Relaxed structures: P63/mmc Ti2InN(0001) on Fm-3m MgO(100)

8 cells of Ti2InN(0001) on 7 of MgO(100), with [11-20] along [011]; the film is strained by −2.5% and −3.5% in the plane and +2.0% along its normal. The learned potential PET-MAD placed the film on the substrate, for up to three pairs of terminations. DFT then relaxed up to 6 Å on each side of the interface, with the rest of the substrate held and the rest of the film rigid, and the same atoms of each slab alone.

The interface (16 In, 63 Mg, 16 N, 63 O and 32 Ti atoms), relaxed in r2SCAN+rVV10:
190
Lattice="2.9591 0 0 0 20.7135 0 0 0 44.8" pbc="T T F"
O 1.477 1.479 6.749
O 1.477 4.438 6.749
O 1.477 7.397 6.749
O 1.477 10.356 6.749
O 1.477 13.316 6.749
O 1.477 16.275 6.749
O 1.477 19.234 6.749
Mg 2.956 0 6.765
Mg 2.956 2.959 6.765
Mg 2.956 5.918 6.765
Mg 2.956 8.877 6.765
Mg 2.956 11.836 6.765
Mg 2.956 14.795 6.765
Mg 2.956 17.754 6.765
O 2.956 0 8.872
Mg 1.477 1.479 8.853
O 2.956 2.958 8.872
Mg 1.477 4.439 8.853
O 2.956 5.918 8.872
Mg 1.477 7.397 8.853
O 2.956 8.877 8.872
Mg 1.477 10.357 8.853
O 2.956 11.836 8.872
Mg 1.477 13.316 8.853
O 2.956 14.795 8.872
Mg 1.477 16.275 8.853
O 2.956 17.754 8.872
Mg 1.477 19.234 8.853
Mg 2.957 0 10.947
Mg 2.957 2.959 10.947
Mg 2.957 5.918 10.947
Mg 2.957 8.877 10.947
Mg 2.957 11.836 10.947
Mg 2.957 14.795 10.947
Mg 2.957 17.754 10.947
O 1.478 1.479 10.965
O 1.478 4.438 10.965
O 1.478 7.397 10.965
O 1.478 10.356 10.965
O 1.478 13.315 10.965
O 1.478 16.274 10.965
O 1.478 19.233 10.965
O 0 0 13.047
Mg 1.48 1.48 13.047
O 0 2.959 13.047
Mg 1.48 4.439 13.047
O 0 5.918 13.047
Mg 1.48 7.398 13.047
O 0 8.877 13.047
Mg 1.48 10.357 13.047
O 0 11.836 13.047
Mg 1.48 13.316 13.047
O 0 14.795 13.047
Mg 1.48 16.275 13.047
O 0 17.754 13.047
Mg 1.48 19.234 13.047
Mg 0 0 15.14
O 1.48 1.48 15.14
Mg 0 2.959 15.14
O 1.48 4.439 15.14
Mg 0 5.918 15.14
O 1.48 7.398 15.14
Mg 0 8.877 15.14
O 1.48 10.357 15.14
Mg 0 11.836 15.14
O 1.48 13.316 15.14
Mg 0 14.795 15.14
O 1.48 16.275 15.14
Mg 0 17.754 15.14
O 1.48 19.234 15.14
O 0 0 17.232
Mg 1.48 1.48 17.232
O 0 2.959 17.232
Mg 1.48 4.439 17.232
O 0 5.918 17.232
Mg 1.48 7.398 17.232
O 0 8.877 17.232
Mg 1.48 10.357 17.232
O 0 11.836 17.232
Mg 1.48 13.316 17.232
O 0 14.795 17.232
Mg 1.48 16.275 17.232
O 0 17.754 17.232
Mg 1.48 19.234 17.232
Mg 0 0.004 19.334
O 1.48 1.494 19.338
Mg 0 2.957 19.327
O 1.48 4.437 19.339
Mg 0 5.92 19.327
O 1.48 7.384 19.337
Mg 0 8.874 19.333
O 1.48 10.333 19.336
Mg 0 11.83 19.34
O 1.479 13.302 19.328
Mg 2.959 14.795 19.338
O 1.479 16.287 19.328
Mg 0 17.757 19.341
O 1.48 19.258 19.339
Mg 1.48 1.495 21.437
Mg 1.48 4.439 21.422
O 0 5.91 21.441
Mg 1.48 7.386 21.436
Mg 1.48 10.334 21.445
O 2.959 11.787 21.429
Mg 1.479 13.313 21.434
O 2.958 14.793 21.404
Mg 1.479 16.274 21.441
O 2.959 17.796 21.43
Mg 1.48 19.251 21.444
O 0 0.055 21.453
O 0.001 2.965 21.452
O 0 8.829 21.45
Mg 0.001 3.032 23.542
O 1.481 4.445 23.533
Mg 0.001 5.86 23.52
Mg 2.957 11.797 23.532
O 1.478 13.287 23.475
Mg 0 14.786 23.548
O 1.478 16.29 23.489
Mg 2.957 17.799 23.544
O 1.481 19.326 23.535
Mg 0.001 0.012 23.552
O 1.479 7.333 23.649
Mg 0.001 8.851 23.559
O 1.481 10.261 23.56
O 1.479 1.548 23.695
Ti 1.487 4.44 25.95
Ti 0.011 1.734 26.046
Ti 1.487 9.836 26.014
Ti 0.011 7.148 26.051
Ti 1.488 19.755 26.065
Ti 1.489 14.815 26.348
Ti 0.012 12.319 26.392
Ti 0.012 17.272 26.409
N 1.49 2.675 27.128
N 0.009 5.3 27.198
N 1.49 7.951 27.183
N 0.01 0.052 27.27
N 0.01 10.51 27.341
N 1.49 18.206 27.443
N 1.491 13.105 27.495
N 0.01 15.623 27.554
Ti 0.01 3.539 28.319
Ti 1.489 6.154 28.333
Ti 1.49 0.972 28.369
Ti 0.01 8.751 28.382
Ti 1.49 11.318 28.527
Ti 0.01 19.134 28.491
Ti 0.011 13.93 28.617
Ti 1.49 16.52 28.622
In 0.01 1.85 30.896
In 1.49 4.439 30.896
In 0.01 7.028 30.896
In 1.49 9.617 30.896
In 0.01 12.207 30.896
In 1.49 14.796 30.896
In 0.01 17.385 30.896
In 1.49 19.974 30.896
Ti 1.491 0.984 33.272
Ti 0.012 3.573 33.272
Ti 1.491 6.162 33.272
Ti 0.012 8.751 33.272
Ti 1.491 11.34 33.272
Ti 0.012 13.93 33.272
Ti 1.491 16.519 33.272
Ti 0.012 19.108 33.272
N 0.012 0.119 34.428
N 1.492 2.708 34.428
N 0.012 5.298 34.428
N 1.492 7.887 34.428
N 0.012 10.476 34.428
N 1.492 13.065 34.428
N 0.012 15.654 34.428
N 1.492 18.244 34.428
Ti 0.013 1.842 35.569
Ti 1.493 4.432 35.569
Ti 0.013 7.021 35.569
Ti 1.493 9.61 35.569
Ti 0.013 12.199 35.569
Ti 1.493 14.788 35.569
Ti 0.013 17.378 35.569
Ti 1.493 19.967 35.569
In 1.5 0.983 38.051
In 0.021 3.572 38.051
In 1.5 6.161 38.051
In 0.021 8.75 38.051
In 1.5 11.339 38.051
In 0.021 13.928 38.051
In 1.5 16.518 38.051
In 0.021 19.107 38.051

The strained slab of P63/mmc Ti2InN(0001) alone (16 In, 16 N and 32 Ti atoms), relaxed in r2SCAN+rVV10:
64
Lattice="2.9591 0 0 0 20.7135 0 0 0 25.6" pbc="T T F"
Ti 0.016 1.817 6.863
Ti 1.496 4.406 6.863
Ti 0.016 6.995 6.864
Ti 1.496 9.585 6.864
Ti 0.016 12.174 6.863
Ti 1.496 14.762 6.863
Ti 0.016 17.352 6.863
Ti 1.496 19.941 6.863
N 0.016 0.095 8.004
N 1.496 2.684 8.004
N 0.016 5.273 8.004
N 1.496 7.862 8.004
N 0.016 10.452 8.004
N 1.496 13.041 8.004
N 0.016 15.63 8.004
N 1.496 18.219 8.004
Ti 1.496 0.96 9.144
Ti 0.016 3.55 9.144
Ti 1.496 6.139 9.144
Ti 0.016 8.728 9.144
Ti 1.496 11.317 9.144
Ti 0.016 13.906 9.144
Ti 1.496 16.495 9.144
Ti 0.016 19.085 9.144
In 0.015 1.829 11.559
In 1.495 4.418 11.559
In 0.015 7.007 11.559
In 1.495 9.596 11.559
In 0.015 12.185 11.559
In 1.495 14.774 11.559
In 0.015 17.364 11.559
In 1.495 19.953 11.559
Ti 1.496 0.962 13.935
Ti 0.017 3.552 13.935
Ti 1.496 6.141 13.935
Ti 0.017 8.73 13.935
Ti 1.496 11.319 13.935
Ti 0.017 13.908 13.935
Ti 1.496 16.497 13.935
Ti 0.017 19.087 13.935
N 0.018 0.098 15.091
N 1.497 2.687 15.091
N 0.018 5.276 15.091
N 1.497 7.865 15.091
N 0.018 10.454 15.091
N 1.497 13.044 15.091
N 0.018 15.633 15.091
N 1.497 18.222 15.091
Ti 0.018 1.821 16.233
Ti 1.498 4.41 16.233
Ti 0.018 6.999 16.233
Ti 1.498 9.588 16.233
Ti 0.018 12.178 16.233
Ti 1.498 14.767 16.233
Ti 0.018 17.356 16.233
Ti 1.498 19.945 16.233
In 1.505 0.961 18.715
In 0.026 3.55 18.715
In 1.505 6.139 18.715
In 0.026 8.729 18.715
In 1.505 11.318 18.715
In 0.026 13.907 18.715
In 1.505 16.496 18.715
In 0.026 19.085 18.715

The interface (16 In, 63 Mg, 16 N, 63 O and 32 Ti atoms), relaxed in r2SCAN+rVV10:
190
Lattice="2.9591 0 0 0 20.7135 0 0 0 46.08" pbc="T T F"
Mg 2.956 0 7.035
O 1.477 1.479 7.019
Mg 2.956 2.959 7.035
O 1.477 4.438 7.019
Mg 2.956 5.918 7.035
O 1.477 7.397 7.019
Mg 2.956 8.877 7.035
O 1.477 10.356 7.019
Mg 2.956 11.836 7.035
O 1.477 13.316 7.019
Mg 2.956 14.795 7.035
O 1.477 16.275 7.019
Mg 2.956 17.754 7.035
O 1.477 19.234 7.019
O 2.956 0 9.142
Mg 1.477 1.479 9.123
O 2.956 2.958 9.142
Mg 1.477 4.439 9.123
O 2.956 5.918 9.142
Mg 1.477 7.397 9.123
O 2.956 8.877 9.142
Mg 1.477 10.357 9.123
O 2.956 11.836 9.142
Mg 1.477 13.316 9.123
O 2.956 14.795 9.142
Mg 1.477 16.275 9.123
O 2.956 17.754 9.142
Mg 1.477 19.234 9.123
Mg 2.957 0 11.217
O 1.478 1.479 11.235
Mg 2.957 2.959 11.217
O 1.478 4.438 11.235
Mg 2.957 5.918 11.217
O 1.478 7.397 11.235
Mg 2.957 8.877 11.217
O 1.478 10.356 11.235
Mg 2.957 11.836 11.217
O 1.478 13.315 11.235
Mg 2.957 14.795 11.217
O 1.478 16.274 11.235
Mg 2.957 17.754 11.217
O 1.478 19.233 11.235
O 0 0 13.318
Mg 1.48 1.48 13.318
O 0 2.959 13.318
Mg 1.48 4.439 13.318
O 0 5.918 13.318
Mg 1.48 7.398 13.318
O 0 8.877 13.318
Mg 1.48 10.357 13.318
O 0 11.836 13.318
Mg 1.48 13.316 13.318
O 0 14.795 13.318
Mg 1.48 16.275 13.318
O 0 17.754 13.318
Mg 1.48 19.234 13.318
Mg 0 0 15.41
O 1.48 1.48 15.41
Mg 0 2.959 15.41
O 1.48 4.439 15.41
Mg 0 5.918 15.41
O 1.48 7.398 15.41
Mg 0 8.877 15.41
O 1.48 10.357 15.41
Mg 0 11.836 15.41
O 1.48 13.316 15.41
Mg 0 14.795 15.41
O 1.48 16.275 15.41
Mg 0 17.754 15.41
O 1.48 19.234 15.41
O 0 0 17.502
Mg 1.48 1.48 17.502
O 0 2.959 17.502
Mg 1.48 4.439 17.502
O 0 5.918 17.502
Mg 1.48 7.398 17.502
O 0 8.877 17.502
Mg 1.48 10.357 17.502
O 0 11.836 17.502
Mg 1.48 13.316 17.502
O 0 14.795 17.502
Mg 1.48 16.275 17.502
O 0 17.754 17.502
Mg 1.48 19.234 17.502
Mg 0 0 19.603
O 1.48 1.48 19.602
Mg 0 2.959 19.603
O 1.48 4.441 19.603
Mg 0 5.919 19.603
O 1.48 7.4 19.604
Mg 0 8.878 19.603
O 1.479 10.357 19.605
Mg 0 11.836 19.603
O 1.48 13.314 19.605
Mg 0 14.795 19.603
O 1.48 16.272 19.604
Mg 0 17.754 19.603
O 1.48 19.232 19.602
O 0.001 -0.001 21.7
Mg 1.48 1.48 21.706
O 2.959 2.963 21.701
Mg 1.478 4.44 21.707
O 0 5.924 21.704
Mg 1.481 7.399 21.708
O 0 8.88 21.707
Mg 1.478 10.357 21.708
O 2.959 11.835 21.707
Mg 1.48 13.315 21.708
O 0 14.79 21.705
Mg 1.479 16.273 21.707
O 2.958 17.75 21.701
Mg 1.48 19.233 21.706
Mg 2.955 0 23.795
O 1.483 1.481 23.815
Mg 0.004 2.96 23.795
O 1.474 4.446 23.822
Mg 2.957 5.92 23.797
O 1.486 7.404 23.832
Mg 0 8.878 23.799
O 1.472 10.358 23.837
Mg 0.001 11.836 23.8
O 1.485 13.311 23.833
Mg 2.956 14.794 23.798
O 1.476 16.268 23.825
Mg 0.004 17.753 23.795
O 1.479 19.23 23.817
In 2.226 2.57 27.24
In 0.753 5.157 27.235
In 2.226 7.744 27.222
In 0.753 10.34 27.206
In 2.226 12.94 27.213
In 0.751 15.532 27.241
In 2.228 18.116 27.261
In 0.752 20.698 27.251
Ti 0.751 1.702 29.701
Ti 2.228 4.298 29.697
Ti 0.752 6.891 29.693
Ti 2.227 9.48 29.685
Ti 0.752 12.063 29.684
Ti 2.227 14.646 29.695
Ti 0.752 17.231 29.706
Ti 2.228 19.822 29.706
N 2.229 0.836 30.872
N 0.749 3.429 30.868
N 2.23 6.022 30.865
N 0.749 8.612 30.862
N 2.23 11.197 30.861
N 0.749 13.78 30.867
N 2.229 16.366 30.875
N 0.749 18.957 30.876
Ti 2.23 2.564 32.015
Ti 0.749 5.155 32.013
Ti 2.23 7.744 32.01
Ti 0.749 10.33 32.008
Ti 2.229 12.915 32.011
Ti 0.749 15.501 32.017
Ti 2.23 18.092 32.02
Ti 0.749 20.685 32.019
In 0.75 1.69 34.419
In 2.23 4.279 34.419
In 0.75 6.868 34.419
In 2.23 9.457 34.419
In 0.75 12.046 34.419
In 2.23 14.636 34.419
In 0.75 17.225 34.419
In 2.23 19.814 34.419
Ti 2.227 2.552 36.803
Ti 0.747 5.141 36.803
Ti 2.227 7.73 36.803
Ti 0.747 10.319 36.803
Ti 2.227 12.908 36.803
Ti 0.747 15.498 36.803
Ti 2.227 18.087 36.803
Ti 0.747 20.676 36.803
N 2.227 0.828 37.948
N 0.747 3.417 37.948
N 2.227 6.006 37.948
N 0.747 8.595 37.948
N 2.227 11.184 37.948
N 0.747 13.773 37.948
N 2.227 16.363 37.948
N 0.747 18.952 37.948
Ti 0.746 1.686 39.098
Ti 2.225 4.276 39.098
Ti 0.746 6.865 39.098
Ti 2.225 9.454 39.098
Ti 0.746 12.043 39.098
Ti 2.225 14.632 39.098
Ti 0.746 17.221 39.098
Ti 2.225 19.811 39.098

The strained slab of P63/mmc Ti2InN(0001) alone (16 In, 16 N and 32 Ti atoms), relaxed in r2SCAN+rVV10:
64
Lattice="2.9591 0 0 0 20.7135 0 0 0 25.6" pbc="T T F"
In 2.229 2.584 6.857
In 0.749 5.173 6.857
In 2.229 7.762 6.857
In 0.749 10.351 6.857
In 2.229 12.941 6.857
In 0.749 15.53 6.857
In 2.229 18.119 6.857
In 0.749 20.708 6.857
Ti 0.75 1.717 9.313
Ti 2.23 4.306 9.313
Ti 0.75 6.895 9.313
Ti 2.23 9.484 9.313
Ti 0.75 12.073 9.313
Ti 2.23 14.662 9.313
Ti 0.75 17.252 9.313
Ti 2.23 19.841 9.313
N 2.23 0.85 10.488
N 0.75 3.439 10.488
N 2.23 6.029 10.488
N 0.75 8.618 10.488
N 2.23 11.207 10.488
N 0.75 13.796 10.488
N 2.23 16.385 10.488
N 0.75 18.975 10.488
Ti 2.23 2.574 11.632
Ti 0.75 5.164 11.632
Ti 2.23 7.753 11.632
Ti 0.75 10.342 11.632
Ti 2.23 12.931 11.632
Ti 0.75 15.52 11.632
Ti 2.23 18.11 11.632
Ti 0.75 20.699 11.632
In 0.751 1.704 14.037
In 2.231 4.293 14.037
In 0.751 6.882 14.037
In 2.231 9.471 14.037
In 0.751 12.06 14.037
In 2.231 14.649 14.037
In 0.751 17.239 14.037
In 2.231 19.828 14.037
Ti 2.228 2.566 16.421
Ti 0.748 5.155 16.421
Ti 2.228 7.744 16.421
Ti 0.748 10.333 16.421
Ti 2.228 12.922 16.421
Ti 0.748 15.511 16.421
Ti 2.228 18.101 16.421
Ti 0.748 20.69 16.421
N 2.228 0.841 17.565
N 0.748 3.431 17.565
N 2.228 6.02 17.565
N 0.748 8.609 17.565
N 2.228 11.198 17.565
N 0.748 13.787 17.565
N 2.228 16.377 17.565
N 0.748 18.966 17.565
Ti 0.747 1.7 18.716
Ti 2.226 4.289 18.716
Ti 0.747 6.879 18.716
Ti 2.226 9.468 18.716
Ti 0.747 12.057 18.716
Ti 2.226 14.646 18.716
Ti 0.747 17.235 18.716
Ti 2.226 19.825 18.716
